Relaxed crystal structures

InVO4 (P-1), relaxed in r2SCAN:
{"group": "P-1", "cell": {"a": 4.739, "b": 5.681, "c": 4.997, "alpha": 87.37, "beta": 92.04, "gamma": 85.87}, "sites": [["In", "2i", 0.4927, 0.6948, 0.2329], ["V", "2i", 0.0357, 0.1834, 0.2589], ["O", "2i", 0.205, 0.899, 0.4448], ["O", "2i", 0.7813, 0.8952, 0.0277], ["O", "2i", 0.2491, 0.3765, 0.3991], ["O", "2i", 0.7509, 0.375, 0.1167]]}

InVO4 (I41/a), relaxed in r2SCAN:
{"group": "I4_1/a", "origin": 2, "cell": {"a": 4.898, "c": 10.954}, "sites": [["In", "4b", 0, 0.25, 0.625], ["V", "4a", 0, 0.25, 0.125], ["O", "16f", 0.1612, 0.9929, 0.2055]]}

InVO4 (Cmmm), relaxed in r2SCAN:
{"group": "Cmmm", "cell": {"a": 6.579, "b": 6.823, "c": 3.003}, "sites": [["In", "2a", 0, 0, 0], ["V", "2c", 0.5, 0, 0.5], ["O", "4h", 0.2225, 0, 0.5], ["O", "4i", 0, 0.3234, 0]]}

InVO4 (P3121), relaxed in r2SCAN:
{"group": "P3_121", "cell": {"a": 5.347, "c": 12.125}, "sites": [["In", "3a", 0.4407, 0, "1/3"], ["V", "3b", 0.4301, 0, "5/6"], ["O", "6c", 0.4195, 0.3457, 0.3893], ["O", "6c", 0.3895, 0.2879, 0.8673]]}

InVO4 (C2/m), relaxed in r2SCAN:
{"group": "C2/m", "cell": {"a": 9.221, "b": 3.484, "c": 9.69, "beta": 106.08}, "sites": [["In", "4i", 0.226, 0, 0.36], ["V", "4i", 0.8801, 0, 0.1019], ["O", "4i", 0.0687, 0, 0.1428], ["O", "4i", 0.8391, 0, 0.2594], ["O", "4i", 0.6629, 0, 0.9558], ["O", "4i", 0.366, 0, 0.5768]]}

InVO4 (P2/c), relaxed in r2SCANh:
{"group": "P2/c", "cell": {"a": 4.722, "b": 5.61, "c": 4.924, "beta": 92.19}, "sites": [["In", "2f", 0.5, 0.7016, 0.25], ["V", "2e", 0, 0.1815, 0.25], ["O", "4g", 0.2104, 0.903, 0.4569], ["O", "4g", 0.2479, 0.3762, 0.389]]}

InVO4 (P21/c), relaxed in r2SCAN:
{"group": "P2_1/a", "cell": {"a": 12.755, "b": 4.819, "c": 4.771, "beta": 111.95}, "sites": [["In", "4e", 0.1609, 0.2361, 0.1852], ["V", "4e", 0.08, 0.7438, 0.6197], ["O", "4e", 0.0502, 0.0492, 0.7771], ["O", "4e", 0.0453, 0.4353, 0.3349], ["O", "4e", 0.1838, 0.582, 0.9137], ["O", "4e", 0.1797, 0.8806, 0.4658]]}

YVO4 (Pbcn), no spin, relaxed in r2SCAN:
{"group": "Pbcn", "cell": {"a": 4.975, "b": 11.421, "c": 5.156}, "sites": [["Y", "4c", 0, 0.123, 0.25], ["V", "4c", 0, 0.3948, 0.25], ["O", "8d", 0.1593, 0.3005, 0.0485], ["O", "8d", 0.2478, 0.0345, 0.9282]]}

InVO4 (P21), relaxed in r2SCAN:
{"group": "P2_1", "cell": {"a": 4.806, "b": 5.136, "c": 5.132, "beta": 91.95}, "sites": [["In", "2a", 0.2582, 0.04, 1.0178], ["V", "2a", 0.6973, 0.987, 0.5246], ["O", "2a", 0.1243, 0.4309, 0.1469], ["O", "2a", 0.9906, 0.9403, 0.375], ["O", "2a", 0.5027, 0.7603, 0.2578], ["O", "2a", 0.5582, 0.2481, 0.2999]]}

InVO4 (Pnma), relaxed in r2SCANh:
{"group": "Pnma", "cell": {"a": 5.613, "b": 5.575, "c": 9.377}, "sites": [["In", "4c", 0.103, 0.25, 0.1491], ["V", "4c", 0.101, 0.25, 0.6209], ["O", "4c", 0.3423, 0.25, 0.5139], ["O", "4c", 0.3501, 0.25, 0.9695], ["O", "8d", 0.1212, 0.5073, 0.7273]]}

InVO4 (Pca21), relaxed in r2SCANh:
{"group": "Pca2_1", "cell": {"a": 9.664, "b": 5.048, "c": 5.237}, "sites": [["In", "4a", 0.1221, 0.4906, 0.54], ["V", "4a", 0.0946, 0.0204, 0.9854], ["O", "4a", 0.1905, 0.339, 0.9162], ["O", "4a", 0.2395, 0.8585, 0.9877], ["O", "4a", -0.0041, 0.7648, 0.7593], ["O", "4a", 0.0208, 0.7867, 0.237]]}

InVO4 (P21/m), no spin, relaxed in r2SCAN:
{"group": "P2_1/m", "cell": {"a": 4.743, "b": 5.19, "c": 5.092, "beta": 91.38}, "sites": [["In", "2e", 0.2283, 0.25, 0.4812], ["V", "2e", 0.7942, 0.25, 0.9729], ["O", "2e", 0.4872, 0.25, 0.1215], ["O", "2e", 0.6317, 0.25, 0.6456], ["O", "4f", 0.042, 0.5054, 0.779]]}

InVO4 (P21/m), relaxed in r2SCAN:
{"group": "P2_1/m", "cell": {"a": 4.743, "b": 5.191, "c": 5.093, "beta": 91.37}, "sites": [["In", "2e", 0.2282, 0.25, 0.4811], ["V", "2e", 0.7941, 0.25, 0.973], ["O", "2e", 0.4875, 0.25, 0.1222], ["O", "2e", 0.6312, 0.25, 0.6462], ["O", "4f", 0.0418, 0.5054, 0.7791]]}

InVO4 (Pmc21), no spin, relaxed in r2SCAN:
{"group": "Pmc2_1", "cell": {"a": 3.049, "b": 7.95, "c": 5.911}, "sites": [["V", "2a", 0, 0.7784, 0.246], ["In", "2b", 0.5, 0.3506, 0.281], ["O", "2a", 0, 0.2084, 0.4365], ["O", "2b", 0.5, 0.4017, 0.6654], ["O", "2b", 0.5, 0.103, 0.7776], ["O", "2a", 0, 0.3143, 1.0161]]}

InVO4 (Pbcn), relaxed in r2SCAN:
{"group": "Pbcn", "cell": {"a": 4.775, "b": 11.797, "c": 4.797}, "sites": [["In", "4c", 0, 0.1562, 0.25], ["V", "4c", 0, 0.4181, 0.25], ["O", "8d", 0.2171, 0.3164, 0.096], ["O", "8d", 0.2193, 0.4548, 0.5514]]}
